Relaxed point defects in GeSn3O8 (P-421m)

Each is one defect in a periodic cell, named by the atoms that it adds and removes. Nearby atoms may have rearranged, and its site needn't be the most stable one. Unless it was free, the lattice is the bulk crystal's, which may come from another functional.

One O vacancy (Ge10O79Sn30, charge +2), loosely relaxed in r2SCAN:
119
Lattice="9.3493 -4.6747 0 4.6747 9.3493 0 0 0 12.4716" pbc="T T T"
Sn 2.474 4.813 0.642
Sn 11.609 4.601 0.733
Sn 2.377 0.028 0.769
Sn 6.986 0.001 0.769
Sn 7.017 4.667 0.761
O 3.791 -1.467 0.872
O 8.525 -1.436 0.933
O 10.205 1.35 0.885
O 0.915 1.538 0.934
O 5.536 1.486 0.862
O 3.714 3.22 0.886
O 8.48 3.186 0.858
O 13.115 3.176 0.866
O 5.532 6.128 0.872
O 10.215 6.108 0.869
O 7.89 -3.828 2.299
Ge 9.13 -2.552 2.315
O 6.041 -0.991 2.301
O 3.338 0.979 2.302
O 7.946 0.977 2.303
Ge 9.317 2.301 2.313
Ge 4.678 2.352 2.312
O 10.691 3.625 2.3
O 6.019 3.714 2.301
O 3.268 5.614 2.3
O 7.976 5.629 2.301
Ge 9.338 6.993 2.313
Ge 4.721 7.063 2.311
O 6.031 8.429 2.3
O 8.516 -1.44 3.695
O 10.21 1.355 3.74
O 0.913 1.531 3.691
O 3.716 3.223 3.737
O 5.533 6.128 3.75
O 3.789 -1.465 3.753
Sn 2.375 0.028 3.828
Sn 6.985 -0.001 3.83
O 5.538 1.482 3.761
O 8.477 3.19 3.767
O 13.113 3.177 3.756
Sn 7.014 4.668 3.835
O 10.218 6.106 3.756
Sn 11.609 4.599 3.862
Sn 2.475 4.815 3.956
O 7.919 -3.779 5.398
Sn 9.361 -2.324 5.389
O 6.113 -0.92 5.432
O 10.815 -0.878 5.411
O 3.241 0.926 5.44
O 7.908 0.869 5.43
Sn 4.672 2.345 5.412
Sn 9.323 2.299 5.416
O 6.079 3.795 5.435
O 7.914 5.569 5.436
Sn 9.344 7.007 5.402
Sn 4.728 7.064 5.418
O 6.118 8.505 5.418
O 10.777 3.713 5.472
O 3.294 5.639 5.546
O 3.769 -1.432 7.023
O 8.458 -1.434 7.013
O 5.582 1.432 7.022
O 10.233 1.405 7.03
O 0.919 1.458 7.013
O 3.77 3.245 7.03
O 8.42 3.219 7.021
O 13.158 3.288 7.028
O 10.255 6.105 7.019
O 5.623 6.154 7.031
Sn 2.352 0.018 7.078
Sn 7.009 -0.011 7.075
Sn 11.676 -0.013 7.1
Sn 7.013 4.679 7.072
Sn 11.697 4.686 7.069
Sn 9.345 -2.344 8.64
Sn 4.692 2.339 8.637
Sn 9.343 2.345 8.635
Sn 4.684 7.031 8.635
Sn 9.348 7.007 8.639
O 7.888 -3.777 8.712
O 6.135 -0.895 8.715
O 10.803 -0.895 8.717
O 3.229 0.899 8.715
O 7.895 0.87 8.715
O 6.12 3.812 8.712
O 10.815 3.788 8.704
O 7.914 5.539 8.711
O 3.221 5.572 8.698
O 6.133 8.501 8.717
Ge 2.341 4.678 10.117
O 3.7 -1.36 10.174
O 8.387 -1.367 10.186
Ge 2.352 0.02 10.152
Ge 7.009 -0.009 10.156
O 10.315 1.347 10.161
O 0.981 1.385 10.186
O 5.652 1.363 10.174
O 3.703 3.322 10.163
O 8.357 3.293 10.172
O 13.074 3.345 10.165
Ge 7.014 4.68 10.154
Ge 11.692 4.679 10.151
O 10.325 6.03 10.177
O 5.679 6.073 10.161
O 3.272 5.619 11.507
O 7.891 -3.805 11.644
O 6.135 -0.895 11.617
O 10.842 -0.85 11.626
O 3.222 0.903 11.608
O 7.887 0.852 11.618
O 10.794 3.744 11.576
O 6.11 3.813 11.612
O 7.892 5.546 11.61
O 6.144 8.52 11.628
Sn 9.362 -2.322 11.718
Sn 4.671 2.349 11.692
Sn 9.325 2.298 11.689
Sn 9.346 7.006 11.702
Sn 4.731 7.067 11.685

One O vacancy (Ge10O79Sn30, charge +1, atomic moments summing to 0.7 μB), loosely relaxed in r2SCAN:
119
Lattice="9.3493 -4.6747 0 4.6747 9.3493 0 0 0 12.4716" pbc="T T T"
Sn 11.625 4.616 0.738
Sn 2.368 0.015 0.766
Sn 6.999 -0.002 0.769
Sn 2.388 4.728 0.766
Sn 7.011 4.679 0.763
O 3.798 -1.466 0.867
O 8.526 -1.434 0.923
O 10.192 1.412 0.879
O 0.915 1.524 0.922
O 5.551 1.464 0.86
O 3.763 3.201 0.883
O 8.468 3.212 0.857
O 13.144 3.229 0.859
O 10.222 6.115 0.865
O 5.571 6.157 0.863
O 7.902 -3.789 2.299
Ge 9.168 -2.523 2.315
O 6.05 -0.999 2.301
O 3.339 0.961 2.302
O 7.949 0.983 2.303
Ge 4.691 2.335 2.313
Ge 9.312 2.327 2.313
O 6.032 3.709 2.302
O 10.694 3.658 2.3
O 7.985 5.638 2.302
O 3.351 5.697 2.299
Ge 9.344 6.996 2.313
Ge 4.716 7.062 2.311
O 6.037 8.425 2.3
O 8.52 -1.437 3.705
O 10.196 1.416 3.745
O 0.912 1.517 3.705
O 3.764 3.202 3.741
O 3.795 -1.464 3.758
Sn 2.367 0.014 3.833
Sn 6.999 -0.003 3.83
O 5.553 1.461 3.765
O 8.466 3.215 3.769
O 13.141 3.23 3.763
Sn 2.385 4.726 3.823
Sn 7.01 4.679 3.835
O 10.224 6.112 3.76
O 5.571 6.156 3.759
Sn 11.625 4.615 3.858
O 7.915 -3.765 5.409
Sn 9.363 -2.326 5.396
O 6.119 -0.923 5.435
O 10.801 -0.894 5.419
O 3.24 0.915 5.445
O 7.913 0.877 5.436
Sn 4.673 2.342 5.406
Sn 9.329 2.316 5.411
O 6.089 3.788 5.438
O 3.25 5.597 5.443
O 7.919 5.571 5.445
Sn 4.69 7.034 5.403
Sn 9.348 7.006 5.403
O 6.105 8.482 5.429
O 10.776 3.739 5.472
O 3.769 -1.434 7.024
O 8.452 -1.434 7.02
O 0.91 1.443 7.019
O 5.58 1.43 7.024
O 10.241 1.418 7.027
O 3.774 3.245 7.028
O 8.425 3.224 7.026
O 13.136 3.262 7.024
O 5.591 6.13 7.025
O 10.257 6.109 7.024
Sn 2.34 0.005 7.074
Sn 7.011 -0.007 7.073
Sn 2.337 4.674 7.071
Sn 7.007 4.676 7.071
Sn 11.7 4.689 7.071
Sn 9.356 -2.333 8.639
Sn 4.68 2.337 8.637
Sn 9.35 2.341 8.635
Sn 4.674 7.02 8.636
Sn 9.346 7.009 8.638
O 7.898 -3.781 8.712
O 6.131 -0.89 8.713
O 10.813 -0.884 8.712
O 3.221 0.888 8.712
O 7.896 0.873 8.714
O 6.12 3.804 8.711
O 10.813 3.794 8.703
O 7.902 5.546 8.71
O 3.216 5.565 8.707
O 6.128 8.481 8.714
Ge 11.693 4.681 10.149
O 3.7 -1.363 10.172
O 8.383 -1.366 10.179
Ge 2.342 0.008 10.154
Ge 7.01 -0.007 10.155
O 0.977 1.375 10.179
O 5.649 1.361 10.172
O 10.318 1.355 10.167
O 3.704 3.317 10.169
O 8.362 3.297 10.167
O 13.06 3.327 10.169
Ge 2.341 4.678 10.151
Ge 7.01 4.677 10.154
O 10.326 6.035 10.17
O 5.657 6.056 10.167
O 7.889 -3.793 11.633
O 6.14 -0.896 11.614
O 10.824 -0.866 11.624
O 3.219 0.893 11.604
O 7.888 0.858 11.612
O 6.119 3.807 11.609
O 10.795 3.765 11.577
O 7.895 5.547 11.603
O 3.229 5.575 11.599
O 6.134 8.5 11.618
Sn 9.363 -2.325 11.713
Sn 4.674 2.345 11.7
Sn 9.329 2.314 11.695
Sn 4.694 7.036 11.699
Sn 9.348 7.005 11.701

One Ge vacancy (Ge9O80Sn30, charge -4), loosely relaxed in r2SCAN:
119
Lattice="9.3493 -4.6747 0 4.6747 9.3493 0 0 0 12.4716" pbc="T T T"
O 8.381 -1.385 0.707
O 0.967 1.383 0.708
Sn 2.311 0.022 0.755
Sn 7.038 -0.023 0.754
O 10.216 1.464 0.84
O 3.851 3.214 0.841
O 8.443 3.22 0.847
O 13.156 3.209 0.84
Sn 2.33 4.652 0.792
Sn 7.012 4.675 0.763
Sn 11.694 4.698 0.793
O 5.58 6.128 0.847
O 10.173 6.136 0.84
O 3.758 -1.454 0.859
O 5.589 1.452 0.858
O 7.878 -3.773 2.298
Ge 4.675 -2.315 2.311
O 5.981 -0.938 2.303
O 10.82 -0.902 2.296
O 3.367 0.938 2.304
O 7.957 1.02 2.304
Ge 4.673 2.314 2.312
Ge 9.341 2.315 2.314
O 6.043 3.701 2.299
O 10.652 3.653 2.304
O 7.981 5.647 2.3
O 3.372 5.695 2.304
Ge 4.682 7.034 2.314
O 6.066 8.328 2.304
O 3.754 -1.461 3.757
Sn 2.318 0.013 3.845
Sn 7.03 -0.015 3.846
O 5.593 1.459 3.757
O 10.215 1.459 3.786
O 3.845 3.212 3.785
O 8.446 3.229 3.774
O 13.157 3.215 3.786
Sn 2.325 4.644 3.806
Sn 7.011 4.674 3.832
Sn 11.697 4.703 3.806
O 5.577 6.121 3.774
O 10.179 6.138 3.785
O 8.367 -1.373 3.971
O 0.982 1.371 3.97
Sn 9.349 -2.339 5.324
Sn 4.644 -2.305 5.405
Sn 4.702 2.303 5.405
Sn 9.347 2.345 5.397
O 10.777 3.774 5.435
O 3.244 5.576 5.435
Sn 4.675 7.004 5.397
O 7.896 -3.794 5.474
O 10.803 -0.884 5.475
O 5.997 -0.818 5.492
O 3.35 0.817 5.493
O 7.845 1.01 5.492
O 6.114 3.768 5.457
O 7.908 5.58 5.457
O 6.178 8.338 5.493
O 8.451 -1.439 7.047
O 0.897 1.436 7.046
O 10.262 1.449 7.034
O 3.783 3.242 7.025
O 13.108 3.223 7.034
O 8.474 3.279 7.042
O 5.548 6.072 7.042
O 10.242 6.109 7.024
O 3.734 -1.466 7.062
Sn 2.319 0.006 7.064
Sn 7.029 -0.008 7.063
O 5.613 1.463 7.061
Sn 2.338 4.67 7.06
Sn 7.01 4.675 7.071
Sn 11.685 4.679 7.06
Sn 4.685 -2.34 8.634
Sn 9.35 -2.339 8.65
Sn 4.667 2.338 8.634
Sn 9.352 2.341 8.637
Sn 4.669 7.009 8.637
O 7.882 -3.8 8.711
O 6.128 -0.873 8.701
O 10.818 -0.877 8.711
O 3.22 0.873 8.702
O 7.907 0.887 8.702
O 6.133 3.793 8.709
O 10.804 3.797 8.71
O 3.218 5.552 8.71
O 7.89 5.556 8.709
O 6.116 8.462 8.703
O 3.685 -1.388 10.131
O 5.664 1.385 10.131
O 8.376 -1.365 10.161
Ge 2.321 0.007 10.153
Ge 7.028 -0.009 10.153
O 0.974 1.363 10.162
O 10.33 1.381 10.16
O 3.718 3.311 10.165
O 8.391 3.332 10.156
O 13.042 3.292 10.161
Ge 2.341 4.669 10.169
Ge 7.011 4.675 10.154
Ge 11.683 4.678 10.169
O 5.634 6.019 10.155
O 10.307 6.038 10.167
O 7.872 -3.816 11.576
O 10.828 -0.862 11.576
O 6.054 -0.819 11.557
O 3.295 0.817 11.558
O 7.843 0.952 11.556
O 6.138 3.789 11.589
O 10.798 3.794 11.613
O 3.227 5.554 11.612
O 7.885 5.558 11.59
O 6.181 8.397 11.557
Sn 4.652 -2.304 11.698
Sn 4.695 2.303 11.698
Sn 9.344 2.338 11.707
Sn 4.68 7.011 11.707
Sn 9.349 -2.338 11.806

One Ge vacancy (Ge9O80Sn30, charge -3, atomic moments summing to 0.8 μB), loosely relaxed in r2SCAN:
119
Lattice="9.3493 -4.6747 0 4.6747 9.3493 0 0 0 12.4716" pbc="T T T"
O 8.395 -1.397 0.744
O 0.951 1.395 0.744
Sn 2.321 0.015 0.76
Sn 7.026 -0.015 0.761
Sn 2.343 4.666 0.775
Sn 7.012 4.674 0.763
Sn 11.681 4.683 0.775
O 5.57 6.127 0.85
O 3.767 -1.459 0.857
O 5.581 1.458 0.856
O 10.22 1.46 0.85
O 3.835 3.215 0.85
O 8.455 3.222 0.85
O 13.154 3.214 0.85
O 10.19 6.136 0.851
O 7.91 -3.755 2.292
Ge 4.669 -2.314 2.313
O 5.987 -0.942 2.303
O 10.794 -0.916 2.291
O 3.361 0.942 2.303
O 7.958 1.017 2.303
Ge 4.679 2.315 2.311
Ge 9.338 2.323 2.314
O 6.043 3.703 2.3
O 10.669 3.665 2.304
O 7.981 5.646 2.3
O 3.356 5.684 2.304
Ge 4.686 7.026 2.313
O 6.066 8.331 2.302
O 3.761 -1.464 3.761
Sn 2.325 0.009 3.842
Sn 7.022 -0.009 3.842
O 5.584 1.462 3.76
O 10.218 1.453 3.774
O 3.83 3.213 3.774
O 8.456 3.228 3.771
O 13.155 3.221 3.773
Sn 2.334 4.655 3.82
Sn 7.011 4.674 3.832
Sn 11.689 4.694 3.821
O 5.568 6.122 3.771
O 10.196 6.138 3.775
O 8.381 -1.385 3.928
O 0.965 1.383 3.927
Sn 9.349 -2.338 5.333
Sn 4.648 -2.31 5.404
Sn 4.698 2.308 5.404
Sn 9.347 2.34 5.399
O 10.778 3.768 5.439
O 3.243 5.583 5.439
Sn 4.675 7.01 5.399
O 7.899 -3.789 5.465
O 10.8 -0.889 5.464
O 6.017 -0.834 5.483
O 3.329 0.833 5.484
O 7.858 0.988 5.482
O 6.112 3.77 5.452
O 7.91 5.578 5.453
O 6.164 8.36 5.481
O 8.449 -1.437 7.042
O 0.899 1.435 7.042
O 10.26 1.444 7.032
O 3.782 3.242 7.024
O 13.11 3.229 7.032
O 8.469 3.27 7.038
O 5.553 6.08 7.038
O 10.244 6.109 7.024
O 3.74 -1.461 7.057
Sn 2.322 0.004 7.067
Sn 7.025 -0.006 7.067
O 5.606 1.458 7.056
Sn 2.337 4.669 7.061
Sn 7.01 4.675 7.071
Sn 11.685 4.68 7.062
Sn 4.681 -2.34 8.635
Sn 9.35 -2.339 8.649
Sn 4.669 2.338 8.636
Sn 9.352 2.339 8.637
Sn 4.669 7.01 8.637
O 7.884 -3.797 8.711
O 6.129 -0.877 8.705
O 10.815 -0.88 8.711
O 3.219 0.876 8.705
O 7.906 0.883 8.706
O 6.132 3.794 8.71
O 10.805 3.796 8.709
O 3.217 5.553 8.709
O 7.891 5.554 8.71
O 6.117 8.465 8.707
O 3.689 -1.383 10.139
O 5.66 1.38 10.14
O 8.376 -1.365 10.166
Ge 2.325 0.006 10.155
Ge 7.025 -0.008 10.154
O 0.974 1.362 10.167
O 10.329 1.375 10.163
O 3.715 3.311 10.168
O 8.387 3.325 10.159
O 13.043 3.298 10.163
Ge 2.339 4.669 10.164
Ge 7.011 4.674 10.154
Ge 11.684 4.679 10.164
O 5.637 6.025 10.159
O 10.309 6.037 10.169
O 7.875 -3.812 11.585
O 10.824 -0.866 11.585
O 6.072 -0.834 11.57
O 3.277 0.832 11.57
O 7.854 0.933 11.571
O 6.136 3.791 11.594
O 10.797 3.789 11.606
O 3.227 5.559 11.605
O 7.887 5.556 11.594
O 6.171 8.414 11.57
Sn 4.656 -2.312 11.7
Sn 4.691 2.311 11.7
Sn 9.344 2.334 11.705
Sn 4.68 7.014 11.704
Sn 9.349 -2.338 11.787

One Sn vacancy (Ge10O80Sn29, charge -4), loosely relaxed in r2SCAN:
119
Lattice="9.3493 -4.6747 0 4.6747 9.3493 0 0 0 12.4716" pbc="T T T"
Sn 11.622 -0.092 0.71
Sn 11.757 4.77 0.709
Sn 7.094 -0.061 0.753
Sn 2.259 0.061 0.753
Sn 7.012 4.675 0.759
O 3.744 -1.447 0.877
O 5.607 1.444 0.876
O 10.218 1.446 0.878
O 3.826 3.192 0.873
O 8.467 3.232 0.867
O 13.157 3.228 0.879
O 5.558 6.119 0.867
O 10.203 6.16 0.874
O 8.448 -1.437 0.982
O 0.896 1.426 0.98
Ge 9.351 -2.339 2.237
O 7.959 -3.711 2.341
Ge 4.652 -2.3 2.306
O 10.742 -0.968 2.337
O 5.99 -0.94 2.327
O 3.359 0.94 2.327
O 7.981 1.029 2.332
Ge 4.7 2.299 2.304
Ge 9.368 2.357 2.3
O 6.053 3.696 2.308
O 10.72 3.723 2.264
O 3.305 5.625 2.265
O 7.972 5.653 2.308
Ge 4.658 6.993 2.302
O 6.047 8.317 2.332
O 3.76 -1.458 3.777
O 8.48 -1.458 3.812
Sn 2.304 0.014 3.822
Sn 7.045 -0.015 3.821
O 0.871 1.456 3.814
O 5.587 1.456 3.776
O 10.26 1.482 3.765
O 3.821 3.216 3.763
O 13.112 3.189 3.764
O 8.498 3.252 3.77
Sn 2.357 4.676 3.816
Sn 7.011 4.674 3.829
Sn 11.665 4.67 3.817
O 5.527 6.098 3.771
O 10.205 6.134 3.764
O 7.901 -3.778 5.446
Sn 4.669 -2.325 5.396
O 6.111 -0.897 5.44
O 10.798 -0.9 5.445
O 3.237 0.895 5.442
O 7.935 0.907 5.441
Sn 4.679 2.322 5.395
Sn 9.363 2.338 5.399
O 6.117 3.763 5.437
O 7.905 5.584 5.438
Sn 4.657 7.009 5.399
O 6.087 8.439 5.441
Sn 9.349 -2.339 5.456
O 10.786 3.779 5.451
O 3.234 5.569 5.451
O 3.736 -1.448 6.993
O 5.609 1.444 6.992
O 10.265 1.442 7.024
O 3.786 3.236 7.016
O 13.105 3.229 7.025
O 8.468 3.27 7.007
O 5.555 6.08 7.007
O 10.238 6.114 7.018
O 8.463 -1.442 7.085
Sn 2.304 0.013 7.071
Sn 7.042 -0.014 7.07
O 0.883 1.44 7.085
Sn 2.325 4.649 7.088
Sn 7.01 4.673 7.061
Sn 11.697 4.698 7.087
Sn 4.651 -2.311 8.627
Sn 4.693 2.308 8.626
Sn 9.349 2.356 8.636
Sn 4.674 6.991 8.636
O 7.873 -3.791 8.717
O 10.825 -0.887 8.717
O 6.046 -0.82 8.66
O 3.303 0.816 8.66
O 7.845 0.979 8.662
O 6.138 3.787 8.69
O 10.793 3.812 8.707
O 3.23 5.536 8.707
O 7.885 5.558 8.689
O 6.175 8.371 8.663
Sn 9.349 -2.339 8.898
O 8.28 -1.255 10.124
Ge 2.321 0.006 10.147
Ge 7.027 -0.007 10.146
O 1.072 1.258 10.125
O 10.323 1.395 10.141
O 13.05 3.279 10.14
O 3.677 -1.378 10.154
O 5.671 1.375 10.153
O 3.762 3.293 10.153
O 8.372 3.333 10.161
Ge 2.336 4.646 10.19
Ge 7.012 4.674 10.156
Ge 11.686 4.703 10.192
O 5.654 6.016 10.162
O 10.263 6.056 10.153
O 7.863 -3.812 11.539
O 10.841 -0.862 11.542
O 6.066 -0.814 11.612
O 3.286 0.812 11.611
O 7.846 0.953 11.608
O 6.137 3.785 11.606
O 10.767 3.769 11.62
O 3.259 5.58 11.618
O 7.888 5.563 11.606
O 6.18 8.395 11.609
Sn 4.662 -2.294 11.709
Sn 4.687 2.293 11.709
Sn 9.353 2.319 11.705
Sn 4.672 7.033 11.705

One Sn vacancy (Ge10O80Sn29, charge -3, atomic moments summing to 0.8 μB), loosely relaxed in r2SCAN:
119
Lattice="9.3493 -4.6747 0 4.6747 9.3493 0 0 0 12.4716" pbc="T T T"
Sn 11.623 -0.085 0.712
Sn 11.754 4.761 0.711
Sn 7.084 -0.052 0.754
Sn 2.27 0.052 0.754
Sn 7.012 4.675 0.76
O 3.751 -1.448 0.875
O 5.599 1.445 0.875
O 10.218 1.444 0.868
O 3.816 3.195 0.868
O 8.47 3.231 0.866
O 13.157 3.23 0.869
O 5.556 6.12 0.866
O 10.212 6.157 0.868
O 8.454 -1.445 0.966
O 0.891 1.435 0.964
O 7.967 -3.707 2.33
Ge 4.656 -2.305 2.307
Ge 9.351 -2.339 2.255
O 10.734 -0.971 2.329
O 6.002 -0.947 2.32
O 3.348 0.947 2.321
O 7.984 1.019 2.325
Ge 4.695 2.305 2.305
Ge 9.369 2.355 2.3
O 6.05 3.696 2.305
O 10.725 3.721 2.262
O 3.301 5.628 2.263
O 7.975 5.653 2.305
Ge 4.657 6.995 2.302
O 6.043 8.329 2.324
O 3.767 -1.457 3.774
O 8.477 -1.459 3.808
Sn 2.309 0.012 3.823
Sn 7.041 -0.014 3.822
O 0.873 1.457 3.809
O 5.581 1.454 3.773
O 10.257 1.479 3.761
O 3.816 3.216 3.761
O 8.497 3.248 3.766
O 13.115 3.194 3.761
Sn 2.355 4.676 3.816
Sn 7.011 4.675 3.827
Sn 11.667 4.671 3.817
O 5.528 6.103 3.767
O 10.211 6.134 3.762
O 7.905 -3.778 5.444
Sn 4.67 -2.325 5.396
O 6.112 -0.897 5.443
O 10.794 -0.901 5.443
O 3.235 0.896 5.444
O 7.932 0.905 5.443
Sn 4.677 2.322 5.396
Sn 9.362 2.336 5.398
O 6.116 3.763 5.437
O 10.787 3.776 5.45
O 3.233 5.572 5.45
O 7.906 5.584 5.439
Sn 4.658 7.012 5.398
O 6.09 8.441 5.443
Sn 9.349 -2.339 5.453
O 3.743 -1.444 7.002
O 5.603 1.442 7.002
O 10.26 1.439 7.027
O 3.782 3.236 7.02
O 13.11 3.233 7.028
O 8.465 3.264 7.011
O 5.557 6.085 7.011
O 10.243 6.114 7.02
O 8.461 -1.443 7.088
Sn 2.308 0.012 7.072
Sn 7.037 -0.013 7.073
Sn 11.673 -0.024 7.081
O 0.885 1.44 7.089
Sn 7.01 4.674 7.063
Sn 11.7 4.697 7.082
Sn 4.657 -2.319 8.629
Sn 4.688 2.315 8.63
Sn 9.35 2.353 8.637
Sn 4.672 6.994 8.638
O 7.882 -3.789 8.72
O 10.818 -0.889 8.721
O 6.066 -0.835 8.675
O 3.281 0.833 8.675
O 7.858 0.955 8.678
O 6.137 3.787 8.694
O 10.799 3.809 8.705
O 3.224 5.539 8.704
O 7.884 5.559 8.693
O 6.163 8.393 8.679
Sn 9.349 -2.339 8.866
O 10.324 1.391 10.15
O 13.049 3.283 10.15
O 3.685 -1.378 10.154
O 8.29 -1.269 10.152
Ge 2.335 -0.006 10.152
Ge 7.014 0.004 10.152
O 1.062 1.27 10.153
O 5.662 1.375 10.154
O 3.75 3.298 10.161
O 8.376 3.333 10.161
Ge 2.341 4.654 10.18
Ge 7.011 4.674 10.156
Ge 11.684 4.694 10.18
O 5.649 6.017 10.162
O 10.275 6.051 10.16
O 7.879 -3.796 11.529
O 10.823 -0.879 11.531
O 6.075 -0.824 11.61
O 3.276 0.822 11.609
O 7.853 0.945 11.605
O 6.138 3.785 11.606
O 10.78 3.778 11.617
O 3.247 5.571 11.617
O 7.887 5.562 11.605
O 6.174 8.403 11.606
Sn 4.66 -2.299 11.709
Sn 4.689 2.298 11.71
Sn 9.352 2.33 11.704
Sn 4.673 7.022 11.705

One interstitial O atom (Ge10O81Sn30, charge -2), loosely relaxed in r2SCAN:
121
Lattice="9.3493 -4.6747 0 4.6747 9.3493 0 0 0 12.4716" pbc="T T T"
Sn 2.313 -0.009 0.792
Sn 6.99 -0.006 0.775
Sn 11.685 -0.001 0.77
O 0.863 1.459 0.847
Sn 6.994 4.666 0.76
Sn 11.654 4.663 0.759
O 10.19 6.117 0.845
O 3.775 -1.463 0.858
O 8.47 -1.438 0.851
O 5.547 1.457 0.856
O 10.229 1.461 0.864
O 3.795 3.221 0.857
O 8.453 3.199 0.85
O 13.136 3.231 0.856
O 5.546 6.142 0.858
O 7.898 -3.659 2.256
Ge 9.313 -2.334 2.304
O 6.033 -0.987 2.306
O 10.728 -0.981 2.302
O 3.315 0.993 2.307
O 7.986 0.966 2.296
Ge 4.688 2.346 2.319
Ge 9.339 2.351 2.316
O 6.029 3.699 2.286
O 10.689 3.723 2.304
O 7.975 5.573 2.284
O 3.308 5.661 2.29
Ge 4.683 7.047 2.318
Ge 9.322 6.962 2.312
O 6.035 8.391 2.319
O 3.663 -1.572 3.63
O 0.751 1.336 3.624
O 5.581 1.462 3.739
O 10.239 1.485 3.737
O 3.815 3.238 3.748
O 13.111 3.239 3.745
O 8.521 -1.457 3.769
Sn 7.044 -0.029 3.846
O 8.453 3.216 3.761
Sn 2.347 4.693 3.833
Sn 11.67 4.74 3.842
O 5.529 6.134 3.754
O 10.188 6.155 3.791
Sn 2.398 0.079 3.904
Sn 6.972 4.656 3.855
O 7.96 -3.749 5.429
Sn 9.561 -2.417 5.407
Sn 4.558 -2.14 5.404
O 6.29 -1.048 5.45
O 10.637 -0.674 5.443
O 3.963 0.062 5.435
O 7.911 0.936 5.443
O 2.369 1.66 5.445
Sn 4.527 2.171 5.405
Sn 9.362 2.345 5.399
O 6.047 3.718 5.441
O 10.794 3.782 5.441
O 3.248 5.608 5.437
O 7.89 5.594 5.432
Sn 4.664 7.053 5.394
O 6.107 8.452 5.429
O 8.527 -1.413 7.023
Sn 2.388 0.066 6.991
O 8.432 3.249 7.019
O 3.795 3.274 7.042
O 13.086 3.253 7.032
Sn 6.975 4.67 7.037
Sn 11.692 4.742 7.049
O 5.542 6.108 7.023
O 10.23 6.144 6.995
Sn 7.049 -0.022 7.058
Sn 11.697 0.031 7.065
O 5.608 1.437 7.052
O 10.271 1.483 7.051
O 3.572 -1.623 7.161
O 0.691 1.23 7.169
Sn 4.683 2.344 8.63
Sn 9.336 2.365 8.633
Sn 9.34 6.962 8.644
Sn 4.686 7.05 8.625
O 7.82 -3.748 8.748
Sn 9.321 -2.327 8.655
O 6.13 -0.9 8.705
O 10.818 -0.886 8.705
O 3.216 0.901 8.691
O 7.894 0.88 8.719
O 6.118 3.792 8.715
O 10.785 3.82 8.701
O 7.89 5.493 8.724
O 3.221 5.575 8.72
O 6.134 8.487 8.712
Ge 2.321 -0.008 10.138
Ge 11.686 0.004 10.148
O 3.696 -1.361 10.167
O 8.37 -1.353 10.188
Ge 6.994 -0.004 10.152
O 0.964 1.372 10.182
O 5.635 1.357 10.172
O 10.314 1.365 10.16
O 3.698 3.309 10.171
O 8.359 3.291 10.184
O 13.038 3.322 10.166
Ge 6.995 4.668 10.151
Ge 11.661 4.676 10.155
O 5.633 6.044 10.164
O 10.284 6.026 10.2
O 7.865 -3.791 11.606
O 6.117 -0.883 11.606
O 10.802 -0.873 11.602
O 3.201 0.868 11.61
O 7.874 0.87 11.609
O 6.11 3.789 11.6
O 10.794 3.776 11.598
O 3.206 5.561 11.604
O 7.867 5.55 11.601
O 6.121 8.469 11.606
Sn 9.342 -2.342 11.705
Sn 4.652 2.326 11.702
Sn 9.337 2.313 11.703
Sn 4.664 7.017 11.699
Sn 9.313 7.026 11.704
